Relaxed crystal structures

KLaPdO3 (C2/m), relaxed in r2SCAN:
{"group": "C2/m", "cell": {"a": 13.437, "b": 3.987, "c": 7.455, "beta": 105.69}, "sites": [["K", "4i", 0.1415, 0, 0.0654], ["La", "4i", 0.1504, 0, 0.5843], ["Pd", "4i", 0.4935, 0, 0.728], ["O", "4i", 0.0069, 0, 0.3028], ["O", "4i", 0.3338, 0, 0.6375], ["O", "4i", 0.3492, 0, 0.2132]]}

KLaPdO3 (Immm), relaxed in r2SCAN:
{"group": "Immm", "cell": {"a": 3.808, "b": 6.057, "c": 17.206}, "sites": [["K", "4i", 0, 0, 0.4164], ["La", "4j", 0.5, 0, 0.221], ["Pd", "4i", 0, 0, 0.0857], ["O", "4g", 0, 0.2201, 0], ["O", "8l", 0, 0.2318, 0.1786]]}
